Relaxed structures: F-43m ZnTe(110) on P-3m1 MgAl2C2(0001)

3 cells of ZnTe(110) on 8 of MgAl2C2(0001), with [001] along [1-100]; the film is strained by +4.3% and −4.2% in the plane and +0.5% along its normal. The learned potential PET-MAD placed the film on the substrate, for up to three pairs of terminations. DFT then relaxed up to 6 Å on each side of the interface, with the rest of the substrate held and the rest of the film rigid, and the same atoms of each slab alone.

The interface (64 Al, 64 C, 32 Mg, 27 Te and 27 Zn atoms), relaxed in r2SCAN+rVV10:
214
Lattice="0 5.8304 0 -13.4649 0 0 0 0 56" pbc="T T F"
Al -11.782 0.975 7.283
Al -8.416 0.975 7.283
Al -5.05 0.975 7.283
Al -1.684 0.975 7.283
Al -10.099 3.891 7.283
Al -6.733 3.891 7.283
Al -3.367 3.891 7.283
Al -0.001 3.891 7.283
C -10.099 1.946 7.715
C -6.733 1.946 7.715
C -3.367 1.946 7.715
C 0 1.946 7.715
C -11.782 4.861 7.715
C -8.416 4.861 7.715
C -5.05 4.861 7.715
C -1.683 4.861 7.715
Mg -10.098 0.004 9.3
Mg -6.731 0.004 9.3
Mg -3.365 0.004 9.3
Mg 0.001 0.004 9.3
Mg -11.781 2.919 9.3
Mg -8.415 2.919 9.3
Mg -5.048 2.919 9.3
Mg -1.682 2.919 9.3
C -11.781 0.973 10.856
C -8.415 0.973 10.856
C -5.049 0.973 10.856
C -1.682 0.973 10.856
C -10.098 3.888 10.856
C -6.732 3.888 10.856
C -3.366 3.888 10.856
C 0.001 3.888 10.856
Al -10.099 1.945 11.317
Al -6.733 1.945 11.317
Al -3.367 1.945 11.317
Al -0.001 1.945 11.317
Al -11.782 4.86 11.317
Al -8.416 4.86 11.317
Al -5.05 4.86 11.317
Al -1.684 4.86 11.317
Al -11.782 0.972 13.049
Al -8.416 0.972 13.049
Al -5.049 0.972 13.049
Al -1.683 0.972 13.049
Al -10.099 3.887 13.049
Al -6.732 3.887 13.049
Al -3.366 3.887 13.049
Al 0 3.887 13.049
C -10.099 1.944 13.514
C -6.732 1.944 13.514
C -3.366 1.944 13.514
C 0 1.944 13.514
C -11.782 4.859 13.514
C -8.416 4.859 13.514
C -5.049 4.859 13.514
C -1.683 4.859 13.514
Mg -10.099 0 15.067
Mg -6.732 0 15.067
Mg -3.366 0 15.067
Mg 0 0 15.067
Mg -11.782 2.915 15.067
Mg -8.416 2.915 15.067
Mg -5.049 2.915 15.067
Mg -1.683 2.915 15.067
C -11.782 0.972 16.621
C -8.416 0.972 16.621
C -5.049 0.972 16.621
C -1.683 0.972 16.621
C -10.099 3.887 16.621
C -6.732 3.887 16.621
C -3.366 3.887 16.621
C 0 3.887 16.621
Al -10.099 1.944 17.085
Al -6.732 1.944 17.085
Al -3.366 1.944 17.085
Al 0 1.944 17.085
Al -11.782 4.859 17.085
Al -8.416 4.859 17.085
Al -5.049 4.859 17.085
Al -1.683 4.859 17.085
Al -11.782 0.972 18.809
Al -8.416 0.972 18.809
Al -5.049 0.972 18.809
Al -1.683 0.972 18.809
Al -10.099 3.887 18.809
Al -6.732 3.887 18.809
Al -3.366 3.887 18.809
Al 0 3.887 18.809
C -10.099 1.944 19.274
C -6.732 1.944 19.274
C -3.366 1.944 19.274
C 0 1.944 19.274
C -11.782 4.859 19.274
C -8.416 4.859 19.274
C -5.049 4.859 19.274
C -1.683 4.859 19.274
Mg -10.099 0 20.827
Mg -6.732 0 20.827
Mg -3.366 0 20.827
Mg 0 0 20.827
Mg -11.782 2.915 20.827
Mg -8.416 2.915 20.827
Mg -5.049 2.915 20.827
Mg -1.683 2.915 20.827
C -11.782 0.972 22.381
C -8.416 0.972 22.381
C -5.049 0.972 22.381
C -1.683 0.972 22.381
C -10.099 3.887 22.381
C -6.732 3.887 22.381
C -3.366 3.887 22.381
C 0 3.887 22.381
Al -10.099 1.944 22.845
Al -6.732 1.944 22.845
Al -3.366 1.944 22.845
Al 0 1.944 22.845
Al -11.782 4.859 22.845
Al -8.416 4.859 22.845
Al -5.049 4.859 22.845
Al -1.683 4.859 22.845
Al -1.683 0.946 24.556
Al -11.774 0.971 24.571
Al -8.416 0.979 24.577
Al -5.057 0.971 24.571
Al -13.447 3.89 24.598
Al -10.085 3.897 24.58
Al -6.746 3.897 24.58
Al -3.384 3.89 24.598
C -10.101 1.95 25.025
C -6.73 1.95 25.025
C -3.36 1.944 25.03
C -0.007 1.944 25.03
C -11.782 4.86 25.045
C -8.416 4.873 25.008
C -5.049 4.86 25.045
C -1.683 4.833 25.083
Mg -1.683 2.78 26.507
Mg -10.083 0.024 26.612
Mg -6.748 0.025 26.613
Mg -13.455 0.152 26.594
Mg -3.377 0.152 26.594
Mg -11.611 2.85 26.628
Mg -5.22 2.85 26.628
Mg -8.416 2.889 26.675
C -1.683 1.007 27.989
C -11.819 1.005 28.091
C -8.415 0.988 28.14
C -5.012 1.005 28.091
C -10.095 3.903 28.119
C -6.736 3.903 28.119
Al -11.711 4.933 28.649
Al -8.416 4.887 28.569
Al -5.12 4.933 28.649
Al -10.1 1.933 28.739
Al -6.731 1.933 28.74
Al -3.338 1.896 28.74
Al -0.028 1.896 28.74
C -13.436 3.944 28.835
C -3.395 3.945 28.835
Al -1.683 4.994 28.806
Zn -13.174 3.659 30.901
Zn -3.657 3.661 30.901
Te -1.684 1.86 31.396
Te -10.689 2.254 31.377
Te -6.143 2.256 31.377
Zn -8.417 3.293 31.933
Te -12.948 4.939 33.295
Te -3.884 4.94 33.296
Zn -10.794 0.621 33.429
Zn -6.038 0.622 33.428
Zn -1.684 0.534 33.609
Te -8.416 5.227 33.565
Te -10.676 2.115 35.6
Te -6.157 2.115 35.6
Te -1.684 2.132 35.647
Zn -12.899 3.544 35.556
Zn -8.416 3.534 35.6
Zn -3.934 3.545 35.555
Zn -10.661 0.614 37.76
Zn -6.172 0.614 37.76
Zn -1.684 0.614 37.76
Te -12.905 5.022 37.76
Te -8.416 5.022 37.76
Te -3.928 5.022 37.76
Te -10.661 2.107 39.923
Te -6.172 2.107 39.923
Te -1.684 2.107 39.923
Zn -12.905 3.529 39.923
Zn -8.416 3.529 39.923
Zn -3.928 3.529 39.923
Zn -10.661 0.614 42.085
Zn -6.172 0.614 42.085
Zn -1.684 0.614 42.085
Te -12.905 5.022 42.085
Te -8.416 5.022 42.085
Te -3.928 5.022 42.085
Zn -12.904 3.519 44.227
Zn -8.415 3.519 44.227
Zn -3.927 3.519 44.227
Te -10.66 2.088 44.272
Te -6.172 2.088 44.272
Te -1.683 2.088 44.272
Te -12.906 5.021 46.394
Te -8.418 5.021 46.394
Te -3.93 5.021 46.394
Zn -10.662 0.629 46.493
Zn -6.173 0.629 46.493
Zn -1.685 0.629 46.493
Zn -12.907 3.063 48.087
Zn -8.419 3.063 48.087
Zn -3.93 3.063 48.087
Te -10.662 1.919 48.783
Te -6.173 1.919 48.783
Te -1.685 1.919 48.783

The strained slab of F-43m ZnTe(110) alone (27 Te and 27 Zn atoms), relaxed in r2SCAN+rVV10:
54
Lattice="0 5.8304 0 -13.4649 0 0 0 0 32" pbc="T T F"
Te -10.661 1.929 7.139
Te -6.173 1.928 7.14
Te -1.683 1.929 7.141
Zn -12.906 3.072 7.837
Zn -8.418 3.07 7.837
Zn -3.93 3.07 7.836
Zn -10.662 0.638 9.431
Zn -6.173 0.636 9.43
Zn -1.686 0.637 9.431
Te -12.906 5.029 9.531
Te -8.418 5.028 9.53
Te -3.93 5.028 9.529
Te -10.661 2.097 11.653
Te -6.175 2.097 11.652
Te -1.685 2.095 11.653
Zn -12.905 3.526 11.696
Zn -8.417 3.525 11.696
Zn -3.928 3.526 11.696
Zn -10.661 0.622 13.838
Zn -6.173 0.622 13.838
Zn -1.684 0.622 13.838
Te -12.905 5.03 13.838
Te -8.417 5.03 13.838
Te -3.929 5.03 13.838
Te -10.661 2.115 16.001
Te -6.173 2.115 16.001
Te -1.684 2.115 16.001
Zn -12.905 3.537 16.001
Zn -8.417 3.537 16.001
Zn -3.928 3.537 16.001
Zn -10.661 0.622 18.163
Zn -6.173 0.622 18.163
Zn -1.684 0.622 18.163
Te -12.905 5.03 18.163
Te -8.417 5.03 18.163
Te -3.929 5.03 18.163
Te -10.661 2.096 20.35
Te -6.172 2.096 20.35
Te -1.684 2.096 20.35
Zn -12.904 3.527 20.305
Zn -8.416 3.527 20.305
Zn -3.928 3.527 20.305
Te -12.907 5.029 22.472
Te -8.418 5.029 22.472
Te -3.93 5.029 22.472
Zn -10.662 0.637 22.571
Zn -6.174 0.637 22.571
Zn -1.685 0.637 22.571
Zn -12.907 3.071 24.165
Zn -8.419 3.071 24.165
Zn -3.931 3.071 24.165
Te -10.662 1.928 24.86
Te -6.174 1.928 24.86
Te -1.685 1.928 24.86
